Relaxed crystal structures

AuGeSe3 (P4/nmm), relaxed in r2SCAN+rVV10:
{"group": "P4/nmm", "origin": 2, "cell": {"a": 3.888, "c": 13.848}, "sites": [["Au", "2c", 0.25, 0.25, 0.2006], ["Ge", "2c", 0.25, 0.25, 0.604], ["Se", "2c", 0.25, 0.25, 0.0127], ["Se", "2c", 0.25, 0.25, 0.3915], ["Se", "2c", 0.25, 0.25, 0.7893]]}

AuGeSe3 (C2/m), relaxed in r2SCAN+rVV10:
{"group": "C2/m", "cell": {"a": 13.692, "b": 3.61, "c": 11.832, "beta": 116.25}, "sites": [["Au", "2b", 0, 0.5, 0], ["Au", "2d", 0, 0.5, 0.5], ["Ge", "4i", 0.2459, 0, 0.2513], ["Se", "4i", 0.1364, 0, 0.0224], ["Se", "4i", 0.4234, 0, 0.2745], ["Se", "4i", 0.1959, 0.5, 0.3458]]}

AuGeSe3 (P21/c), relaxed in r2SCAN+rVV10:
{"group": "P2_1/c", "cell": {"a": 7.968, "b": 10.412, "c": 6.534, "beta": 94.12}, "sites": [["Au", "2a", 0, 0, 0], ["Au", "2c", 0, 0, 0.5], ["Ge", "4e", 0.3025, 0.1676, 0.7851], ["Se", "4e", -0.0033, 0.1776, 0.7416], ["Se", "4e", 0.307, 0.9691, -0.0471], ["Se", "4e", 0.4306, 0.3428, -0.0314]]}

AuGeSe3 (Pbcn), relaxed in r2SCAN+rVV10:
{"group": "Pbcn", "cell": {"a": 10.783, "b": 6.505, "c": 16.197}, "sites": [["Au", "4a", 0, 0, 0], ["Au", "4b", 0, 0.5, 0], ["Ge", "8d", 0.1714, 0.739, 0.146], ["Se", "8d", 0.1697, 0.7459, -0.0025], ["Se", "8d", 0.9837, 0.9079, 0.1756], ["Se", "8d", 0.3427, 0.9084, 0.2068]]}

GeSe2 (P-3m1), no spin, relaxed in r2SCAN+rVV10:
{"group": "P-3m1", "cell": {"a": 3.598, "c": 6.153}, "sites": [["Ge", "1a", 0, 0, 0], ["Se", "2d", "1/3", "2/3", 0.2421]]}

GeSe2 (Pmc21), no spin, relaxed in r2SCAN+rVV10:
{"group": "Pmc2_1", "cell": {"a": 3.657, "b": 6.971, "c": 6.241}, "sites": [["Ge", "2a", 0, 0.1471, 0], ["Se", "2a", 0, 0.1723, 0.3793], ["Se", "2b", 0.5, 0.3329, 0.8684]]}

AuGeSe3 (Pm), relaxed in r2SCAN+rVV10:
{"group": "Pm", "cell": {"a": 6.241, "b": 3.653, "c": 11.594, "beta": 94.41}, "sites": [["Au", "1a", 0.6256, 0, 0.5], ["Au", "1b", 0.125, 0.5, 0.501], ["Ge", "1a", 0.0035, 0, 0.0897], ["Ge", "1a", 0.4774, 0, 0.9086], ["Se", "1a", 0.3853, 0, 0.1016], ["Se", "1a", 0.856, 0, 0.8971], ["Se", "1b", 0.8905, 0.5, 0.2029], ["Se", "1b", 0.3323, 0.5, 0.7952], ["Se", "1b", 0.4345, 0.5, 0.3883], ["Se", "1b", 0.8149, 0.5, 0.6125]]}

AuGeSe3 (C2/m), relaxed in r2SCAN+rVV10:
{"group": "C2/m", "cell": {"a": 177.72, "b": 3.665, "c": 6.255, "beta": 91.65}, "sites": [["Ge", "4i", 0.0253, 0, 0.3821], ["Ge", "4i", 0.0138, 0, 0.8726], ["Se", "4i", 0.0263, 0, 0.7617], ["Se", "4i", 0.0128, 0, 0.2505], ["Se", "4i", 0.0326, 0.5, 0.2571], ["Se", "4i", 0.0065, 0.5, 0.736], ["Ge", "4i", 0.0645, 0, 0.4142], ["Ge", "4i", 0.053, 0, 0.9048], ["Se", "4i", 0.0655, 0, 0.7938], ["Se", "4i", 0.052, 0, 0.2827], ["Se", "4i", 0.0718, 0.5, 0.289], ["Se", "4i", 0.0457, 0.5, 0.7676], ["Ge", "4i", 0.1037, 0, 0.4466], ["Ge", "4i", 0.0922, 0, 0.9371], ["Se", "4i", 0.1047, 0, 0.8261], ["Se", "4i", 0.0912, 0, 0.315], ["Se", "4i", 0.111, 0.5, 0.3213], ["Se", "4i", 0.0849, 0.5, 0.8], ["Ge", "4i", 0.143, 0, 0.4784], ["Ge", "4i", 0.1313, 0, 0.9681], ["Se", "4i", 0.1439, 0, 0.8584], ["Se", "4i", 0.1304, 0, 0.3468], ["Se", "4i", 0.1503, 0.5, 0.3542], ["Se", "4i", 0.124, 0.5, 0.8329], ["Au", "4i", 0.1694, 0, 0.0635], ["Au", "4i", 0.1697, 0.5, 0.5626], ["Se", "4i", 0.1768, 0.5, 0.2395], ["Se", "4i", 0.1622, 0.5, 0.8803], ["Au", "4i", 0.1925, 0.5, 0.9015], ["Au", "4i", 0.1925, 0, 0.4013], ["Se", "4i", 0.1999, 0, 0.0803], ["Se", "4i", 0.1852, 0, 0.7229], ["Au", "4i", 0.2155, 0, 0.7411], ["Au", "4i", 0.2155, 0.5, 0.241], ["Se", "4i", 0.2229, 0.5, 0.9197], ["Se", "4i", 0.2082, 0.5, 0.5622], ["Au", "4i", 0.2385, 0.5, 0.5803], ["Au", "4i", 0.2385, 0, 0.0803], ["Se", "4i", 0.2459, 0, 0.759], ["Se", "4i", 0.2312, 0, 0.4016]]}

AuGeSe3 (P-1), relaxed in r2SCAN+rVV10:
{"group": "P-1", "cell": {"a": 6.818, "b": 6.041, "c": 9.467, "alpha": 98.13, "beta": 67.56, "gamma": 56}, "sites": [["Au", "2i", 0.2505, 0.0044, 0.9287], ["Ge", "2i", 0.0083, 0.8821, 0.34], ["Se", "2i", 0.4225, 0.7381, 0.0806], ["Se", "2i", 0.1929, 0.2572, 0.75], ["Se", "2i", 0.7805, 0.3784, 0.5237]]}

AuGeSe3 (P-1), relaxed in r2SCAN+rVV10:
{"group": "P-1", "cell": {"a": 6.57, "b": 4.833, "c": 9.436, "alpha": 83.77, "beta": 72.58, "gamma": 70.44}, "sites": [["Au", "1a", 0, 0, 0], ["Au", "1d", 0.5, 0, 0], ["Ge", "2i", 0.6604, 0.9501, 0.3422], ["Se", "2i", 0.6115, 0.2926, 0.139], ["Se", "2i", -0.0025, 0.371, 0.7919], ["Se", "2i", 0.6911, 0.1363, 0.5545]]}

AuGeSe3 (P21/c), relaxed in r2SCAN+rVV10:
{"group": "P2_1/c", "cell": {"a": 5.33, "b": 5.679, "c": 16.459, "beta": 95.52}, "sites": [["Au", "2a", 0, 0, 0], ["Au", "2d", 0.5, 0.5, 0], ["Ge", "4e", 0.4794, 0.1168, 0.173], ["Se", "4e", 0.1709, 0.3405, 0.0876], ["Se", "4e", 0.7104, 0.8495, 0.0986], ["Se", "4e", 0.7706, 0.3501, 0.2563]]}

AuGeSe3 (P-1), relaxed in r2SCAN+rVV10:
{"group": "P-1", "cell": {"a": 7.19, "b": 16.768, "c": 18.757, "alpha": 88.24, "beta": 92.19, "gamma": 89.72}, "sites": [["Ge", "2i", 0.3481, 0.1463, 0.1334], ["Ge", "2i", 0.6782, 0.6434, 0.1868], ["Ge", "2i", 0.1815, 0.3421, 0.17], ["Ge", "2i", 0.8454, 0.8385, 0.1471], ["Ge", "2i", 0.8474, 0.4929, 0.1249], ["Ge", "2i", 0.1639, 0.9919, 0.1858], ["Ge", "2i", 0.6809, 0.3005, 0.1685], ["Ge", "2i", 0.3429, 0.7991, 0.1499], ["Se", "2i", 0.6735, 0.1681, 0.1278], ["Se", "2i", 0.354, 0.6667, 0.1973], ["Se", "2i", 0.2756, 0.0285, 0.0714], ["Se", "2i", 0.756, 0.518, 0.2429], ["Se", "2i", 0.2303, 0.1107, 0.2466], ["Se", "2i", 0.7682, 0.6171, 0.0689], ["Se", "2i", 0.1718, 0.2517, 0.0768], ["Se", "2i", 0.8527, 0.7457, 0.2442], ["Se", "2i", 0.4403, 0.3212, 0.2501], ["Se", "2i", 0.5844, 0.821, 0.0684], ["Se", "2i", 0.9374, 0.3199, 0.2501], ["Se", "2i", 0.0908, 0.8235, 0.0669], ["Se", "2i", 0.6785, 0.3887, 0.0681], ["Se", "2i", 0.3418, 0.8877, 0.245], ["Se", "2i", 0.1731, 0.4721, 0.1169], ["Se", "2i", 0.8414, 0.968, 0.1937], ["Se", "2i", -0.0262, 0.1461, 0.4044], ["Se", "2i", 0.4831, 0.1453, 0.4055], ["Se", "2i", -0.0001, 0.1433, 0.5894], ["Se", "2i", 0.4915, 0.1443, 0.5875], ["Au", "2i", 0.2359, 0.1479, 0.4951], ["Au", "2i", 0.7384, 0.148, 0.4982], ["Au", "2i", -0.0133, 1.0013, 0.4106], ["Au", "2i", 0.4974, 1.0005, 0.4133], ["Se", "2i", 0.2451, 0.6469, 0.4029], ["Se", "2i", 0.7444, 0.6453, 0.4042], ["Se", "2i", 0.2638, 0.6445, 0.5863], ["Se", "2i", 0.7642, 0.6426, 0.5872], ["Au", "2i", 0.0045, 0.6483, 0.4951], ["Au", "2i", 0.5039, 0.6489, 0.4953], ["Au", "2i", 0.2418, 0.5021, 0.4128], ["Au", "2i", 0.7393, 0.5004, 0.415]]}

AuGeSe3 (P-1), relaxed in r2SCAN+rVV10:
{"group": "P-1", "cell": {"a": 7.178, "b": 16.811, "c": 19.306, "alpha": 103.71, "beta": 92.48, "gamma": 89.93}, "sites": [["Ge", "2i", 0.3543, 0.1897, 0.1401], ["Ge", "2i", 0.6723, 0.7004, 0.1771], ["Ge", "2i", 0.1857, 0.398, 0.1746], ["Ge", "2i", 0.8376, 0.8851, 0.1403], ["Ge", "2i", 0.8509, 0.5318, 0.1222], ["Ge", "2i", 0.1681, 0.0472, 0.1857], ["Ge", "2i", 0.6854, 0.358, 0.1748], ["Ge", "2i", 0.3356, 0.844, 0.1431], ["Se", "2i", 0.6798, 0.2131, 0.1375], ["Se", "2i", 0.3463, 0.7232, 0.1856], ["Se", "2i", 0.2879, 0.0537, 0.074], ["Se", "2i", 0.7517, 0.5968, 0.2375], ["Se", "2i", 0.2359, 0.1825, 0.2516], ["Se", "2i", 0.7721, 0.6349, 0.0616], ["Se", "2i", 0.1738, 0.2767, 0.084], ["Se", "2i", 0.8435, 0.8205, 0.2361], ["Se", "2i", 0.4459, 0.4068, 0.2558], ["Se", "2i", 0.5755, 0.8434, 0.0615], ["Se", "2i", 0.9433, 0.4056, 0.2561], ["Se", "2i", 0.0832, 0.8465, 0.0606], ["Se", "2i", 0.6827, 0.4084, 0.0705], ["Se", "2i", 0.3361, 0.9563, 0.243], ["Se", "2i", 0.1772, 0.5089, 0.1177], ["Se", "2i", 0.8415, 0.0281, 0.1884], ["Se", "2i", -0.0087, 0.1162, 0.4036], ["Se", "2i", 0.4924, 0.1168, 0.4046], ["Se", "2i", 1.0124, 0.1702, 0.5877], ["Se", "2i", 0.512, 0.1703, 0.5881], ["Au", "2i", 0.2516, 0.1469, 0.4958], ["Au", "2i", 0.7522, 0.1473, 0.4961], ["Au", "2i", -0.0111, 0.9742, 0.412], ["Au", "2i", 0.4928, 0.975, 0.4148], ["Se", "2i", 0.2402, 0.6249, 0.4096], ["Se", "2i", 0.7387, 0.6184, 0.4123], ["Se", "2i", 0.2612, 0.6732, 0.5952], ["Se", "2i", 0.7622, 0.6647, 0.5929], ["Au", "2i", 0.0019, 0.6487, 0.5023], ["Au", "2i", 0.4993, 0.6486, 0.5029], ["Au", "2i", 0.2383, 0.4814, 0.4132], ["Au", "2i", 0.7388, 0.474, 0.413]]}

GeSe2 (P21/c), no spin, relaxed in r2SCAN+rVV10:
{"group": "P2_1/c", "cell": {"a": 7.035, "b": 16.937, "c": 11.842, "beta": 90.84}, "sites": [["Ge", "4e", 0.3419, 0.1537, 0.2217], ["Ge", "4e", 0.1706, 0.1492, 0.7772], ["Ge", "4e", 0.8408, 0.0006, 0.7005], ["Ge", "4e", 0.6739, 0.3097, 0.2732], ["Se", "4e", 0.6739, 0.1775, 0.209], ["Se", "4e", 0.2773, 0.0357, 0.1194], ["Se", "4e", 0.2297, 0.1159, 0.4019], ["Se", "4e", 0.1583, 0.255, 0.1334], ["Se", "4e", 0.4257, 0.3293, 0.4034], ["Se", "4e", 0.9175, 0.3395, 0.4052], ["Se", "4e", 0.6721, 0.3929, 0.1137], ["Se", "4e", 0.174, 0.4776, 0.1927]]}

AuGeSe3 (P21/m), relaxed in r2SCAN+rVV10:
{"group": "P2_1/m", "cell": {"a": 12.493, "b": 3.683, "c": 22.242, "beta": 95.71}, "sites": [["Au", "2e", 0.099, 0.25, 0.485], ["Au", "2e", 0.3627, 0.25, 0.4473], ["Au", "2e", 0.7036, 0.25, 0.4261], ["Au", "2e", 0.8251, 0.25, 0.6424], ["Ge", "2e", 0.1241, 0.25, 0.7953], ["Ge", "2e", 0.4079, 0.25, 0.0866], ["Ge", "2e", 0.4997, 0.25, 0.2206], ["Ge", "2e", 0.9698, 0.25, 0.8949], ["Se", "2e", 0.0476, 0.25, 0.3762], ["Se", "2e", 0.1097, 0.25, 0.0574], ["Se", "2e", 0.1597, 0.25, 0.9021], ["Se", "2e", 0.1688, 0.25, 0.5916], ["Se", "2e", 0.3028, 0.25, 0.3397], ["Se", "2e", 0.3194, 0.25, 0.1762], ["Se", "2e", 0.4243, 0.25, 0.5548], ["Se", "2e", 0.4554, 0.25, 0.7132], ["Se", "2e", 0.5883, 0.25, 0.1312], ["Se", "2e", 0.6406, 0.25, 0.9792], ["Se", "2e", 0.7989, 0.25, 0.2537], ["Se", "2e", 0.9336, 0.25, 0.7883]]}

GeSe2 (C2/m), no spin, relaxed in r2SCAN+rVV10:
{"group": "C2/m", "cell": {"a": 14.103, "b": 3.672, "c": 6.196, "beta": 94.56}, "sites": [["Ge", "4i", 0.0979, 0, 0.1319], ["Se", "4i", 0.0584, 0, 0.7535], ["Se", "4i", 0.1937, 0.5, 0.2649]]}
